Relaxed structures: I41/amd CaCrO4(100) on P63mc CdSe(10-10)

2 cells of CaCrO4(100) on 3 of CdSe(10-10), with [010] along [0001]; the film is strained by +3.8% and −2.3% in the plane and −0.3% along its normal. The learned potential PET-MAD placed the film on the substrate, for up to three pairs of terminations. DFT then relaxed up to 6 Å on each side of the interface, with the rest of the substrate held and the rest of the film rigid, and the same atoms of each slab alone.

The interface (20 Ca, 36 Cd, 20 Cr, 80 O and 36 Se atoms), relaxed in r2SCAN+rVV10:
192
Lattice="0 7.0487 0 -12.9854 0 0 0 0 53.76" pbc="T T F"
Se -10.822 4.154 7.377
Se -6.494 4.154 7.377
Se -2.165 4.154 7.377
Cd -10.818 6.536 8.214
Cd -6.49 6.536 8.214
Cd -2.161 6.536 8.214
Cd -8.657 3.524 8.725
Cd -4.328 3.524 8.725
Cd 0 3.524 8.725
Se -8.656 0.805 8.845
Se -4.327 0.805 8.845
Se 0.001 0.805 8.845
Se -8.658 4.354 11.279
Se -4.329 4.354 11.279
Se -0.001 4.354 11.279
Cd -8.656 7.003 11.364
Cd -4.328 7.003 11.364
Cd 0.001 7.003 11.364
Se -10.821 0.87 12.556
Se -6.493 0.87 12.556
Se -2.164 0.87 12.556
Cd -10.821 3.523 12.556
Cd -6.493 3.523 12.556
Cd -2.164 3.523 12.556
Se -10.821 4.394 15.056
Se -6.493 4.394 15.056
Se -2.164 4.394 15.056
Cd -10.821 7.047 15.056
Cd -6.493 7.047 15.056
Cd -2.164 7.047 15.056
Se -8.657 0.87 16.305
Se -4.329 0.87 16.305
Se 0 0.87 16.305
Cd -8.657 3.523 16.305
Cd -4.329 3.523 16.305
Cd 0 3.523 16.305
Se -8.657 4.394 18.804
Se -4.329 4.394 18.804
Se 0 4.394 18.804
Cd -8.657 7.047 18.804
Cd -4.329 7.047 18.804
Cd 0 7.047 18.804
Se -10.821 0.87 20.054
Se -6.493 0.87 20.054
Se -2.164 0.87 20.054
Cd -10.821 3.523 20.054
Cd -6.493 3.523 20.054
Cd -2.164 3.523 20.054
Se -10.821 4.394 22.553
Se -6.493 4.394 22.553
Se -2.164 4.394 22.553
Cd -10.821 7.047 22.553
Cd -6.493 7.047 22.553
Cd -2.164 7.047 22.553
Se -12.975 0.894 23.715
Se -4.34 0.912 23.7
Cd -8.662 3.408 23.706
Cd -0.001 3.544 23.819
Cd -4.322 3.56 23.811
Se -8.656 0.778 23.953
Cd -4.346 0.027 26.162
Se -8.687 4.402 26.219
Cd -12.979 7.014 26.168
Se -4.338 4.385 26.342
Se -12.935 4.327 26.363
Cd -8.646 0.033 26.668
Cd -6.556 3.146 26.907
Cd -10.737 3.073 27.051
Cd -2.162 3.165 27.191
Se -2.167 0.618 27.368
Se -10.98 0.631 27.719
Se -6.338 0.75 27.708
O -8.527 2.268 29.429
O -8.74 6.044 29.409
O -1.966 2.732 29.503
O -2.299 5.631 29.472
O -0.322 0.14 30.492
O -3.952 1.142 30.492
O -10.564 3.666 30.475
O -6.713 4.618 30.47
Cr -9.487 2.416 30.713
Cr -2.994 2.466 30.743
Ca -11.033 5.929 30.742
Cr -7.774 5.881 30.688
Cr -1.294 5.856 30.708
Ca -12.724 2.354 30.792
Ca -6.263 2.367 30.77
O -0.199 4.619 30.825
Ca -4.523 5.959 30.776
O -6.773 0.129 30.892
O -10.467 1.11 30.924
O -4.083 3.693 30.867
O -1.992 2.309 32.036
O -8.448 2.595 31.984
O -8.81 5.711 31.962
O -2.31 5.995 32.008
O -12.108 2.418 33.018
O -5.609 2.351 33.01
O -5.149 5.902 33.015
O -11.641 5.952 33.008
O -7.222 0.149 34.228
O -10.044 1.117 34.239
O -3.562 3.676 34.243
O -0.713 4.639 34.238
Ca -9.41 5.925 34.237
O -0.711 0.175 34.261
O -3.561 1.09 34.283
Cr -11.06 2.405 34.285
Ca -7.844 2.391 34.256
Cr -4.568 2.381 34.284
Ca -1.346 2.404 34.279
O -10.062 3.702 34.273
O -7.197 4.614 34.264
Cr -12.69 5.933 34.276
Cr -6.2 5.912 34.279
Ca -2.918 5.912 34.254
O -12.012 2.396 35.613
O -5.519 2.396 35.613
O -11.752 5.925 35.615
O -5.26 5.925 35.615
O -8.507 2.39 36.506
O -2.014 2.39 36.506
O -8.767 5.928 36.505
O -2.274 5.928 36.505
O -6.884 0.212 37.861
O -0.392 0.212 37.861
O -10.386 1.057 37.865
O -3.893 1.057 37.865
Ca -12.667 2.397 37.858
Cr -9.436 2.396 37.859
Ca -6.174 2.397 37.858
Cr -2.943 2.396 37.859
O -10.385 3.736 37.855
O -3.893 3.736 37.855
O -6.89 4.58 37.851
O -0.398 4.58 37.851
Ca -11.096 5.921 37.858
Cr -7.836 5.922 37.857
Ca -4.604 5.921 37.858
Cr -1.343 5.922 37.857
O -8.506 2.4 39.212
O -2.013 2.4 39.212
O -8.766 5.92 39.21
O -2.273 5.92 39.21
O -12.013 2.404 40.101
O -5.521 2.404 40.101
O -11.753 5.914 40.102
O -5.26 5.914 40.102
O -10.057 1.103 41.446
O -3.564 1.103 41.446
Cr -11.063 2.394 41.431
Cr -4.57 2.394 41.431
Cr -12.701 5.918 41.433
Cr -6.208 5.918 41.433
O -7.217 0.16 41.457
O -0.724 0.16 41.457
Ca -7.849 2.393 41.466
Ca -1.356 2.393 41.466
O -10.057 3.686 41.466
O -3.565 3.686 41.466
O -7.211 4.625 41.465
O -0.719 4.625 41.465
Ca -9.422 5.919 41.468
Ca -2.929 5.919 41.468
O -12.107 2.386 42.7
O -5.615 2.386 42.7
O -11.653 5.925 42.701
O -5.161 5.925 42.701
O -8.48 2.378 43.761
O -1.988 2.378 43.761
O -8.792 5.915 43.763
O -2.299 5.915 43.763
Ca -12.695 2.384 44.925
Ca -6.202 2.384 44.925
Ca -11.071 5.907 44.926
Ca -4.578 5.907 44.926
O -6.759 0.15 45.136
O -0.266 0.15 45.136
O -10.51 1.091 45.131
O -4.017 1.091 45.131
Cr -9.467 2.383 45.092
Cr -2.974 2.383 45.092
O -10.516 3.671 45.121
O -4.023 3.671 45.121
O -6.757 4.619 45.118
O -0.265 4.619 45.118
Cr -7.805 5.908 45.094
Cr -1.312 5.908 45.094
O -8.459 2.389 46.333
O -1.966 2.389 46.333
O -8.811 5.902 46.335
O -2.318 5.902 46.335

The strained slab of I41/amd CaCrO4(100) alone (20 Ca, 20 Cr and 80 O atoms), relaxed in r2SCAN+rVV10:
120
Lattice="0 7.0487 0 -12.9854 0 0 0 0 30.24" pbc="T T F"
O -8.475 2.395 6.684
O -1.984 2.394 6.675
O -8.788 5.915 6.682
O -2.294 5.915 6.673
O -6.74 0.16 7.891
O -0.254 0.159 7.884
O -10.525 1.102 7.894
O -4.024 1.102 7.888
Cr -9.483 2.393 7.927
Cr -2.986 2.393 7.925
O -10.528 3.682 7.895
O -4.028 3.682 7.889
O -6.738 4.628 7.898
O -0.252 4.628 7.892
Cr -7.782 5.917 7.925
Cr -1.294 5.917 7.923
Ca -12.747 2.393 8.062
Ca -6.242 2.393 8.062
Ca -11.024 5.917 8.063
Ca -4.519 5.917 8.063
O -8.479 2.393 9.244
O -1.991 2.393 9.249
O -8.786 5.92 9.243
O -2.289 5.92 9.247
O -12.113 2.4 10.279
O -5.616 2.4 10.281
O -11.648 5.925 10.282
O -5.151 5.925 10.281
O -7.211 0.169 11.517
O -0.72 0.17 11.519
O -10.057 1.109 11.522
O -3.562 1.109 11.523
Cr -11.064 2.401 11.546
Ca -7.859 2.401 11.51
Cr -4.569 2.401 11.548
Ca -1.364 2.401 11.515
O -10.057 3.695 11.52
O -3.562 3.695 11.521
O -7.207 4.632 11.522
O -0.717 4.632 11.524
Cr -12.697 5.926 11.548
Ca -9.407 5.926 11.507
Cr -6.202 5.926 11.546
Ca -2.916 5.926 11.513
O -12.01 2.402 12.877
O -5.518 2.402 12.877
O -11.751 5.93 12.879
O -5.258 5.93 12.879
O -8.505 2.396 13.77
O -2.012 2.396 13.77
O -8.765 5.934 13.769
O -2.273 5.934 13.769
O -6.883 0.218 15.125
O -0.39 0.218 15.125
O -10.384 1.063 15.129
O -3.892 1.063 15.129
Ca -12.665 2.403 15.122
Cr -9.434 2.402 15.123
Ca -6.172 2.403 15.122
Cr -2.942 2.402 15.123
O -10.384 3.742 15.119
O -3.891 3.742 15.119
O -6.888 4.586 15.115
O -0.396 4.586 15.115
Ca -11.095 5.927 15.122
Cr -7.834 5.928 15.121
Ca -4.602 5.927 15.122
Cr -1.341 5.928 15.121
O -8.504 2.406 16.476
O -2.012 2.406 16.476
O -8.764 5.926 16.474
O -2.271 5.926 16.474
O -12.012 2.41 17.365
O -5.519 2.41 17.365
O -11.751 5.92 17.366
O -5.258 5.92 17.366
O -7.215 0.165 18.72
O -0.722 0.165 18.72
O -10.055 1.109 18.71
O -3.562 1.109 18.71
Cr -11.061 2.4 18.695
Ca -7.847 2.399 18.73
Cr -4.568 2.4 18.695
Ca -1.354 2.399 18.73
O -10.056 3.692 18.73
O -3.563 3.692 18.73
O -7.209 4.631 18.729
O -0.717 4.631 18.729
Cr -12.699 5.924 18.697
Ca -9.42 5.925 18.731
Cr -6.207 5.924 18.697
Ca -2.928 5.925 18.731
O -12.106 2.392 19.964
O -5.613 2.392 19.964
O -11.652 5.931 19.964
O -5.159 5.931 19.964
O -8.479 2.384 21.025
O -1.986 2.384 21.025
O -8.79 5.921 21.027
O -2.297 5.921 21.027
Ca -12.693 2.389 22.189
Ca -6.201 2.389 22.189
Ca -11.069 5.913 22.19
Ca -4.577 5.913 22.19
O -6.757 0.156 22.4
O -0.265 0.156 22.4
O -10.508 1.097 22.395
O -4.016 1.097 22.395
Cr -9.465 2.389 22.356
Cr -2.972 2.389 22.356
O -10.514 3.676 22.385
O -4.022 3.676 22.385
O -6.756 4.624 22.382
O -0.263 4.624 22.382
Cr -7.803 5.914 22.358
Cr -1.31 5.914 22.358
O -8.457 2.395 23.597
O -1.964 2.395 23.597
O -8.809 5.908 23.599
O -2.317 5.908 23.599
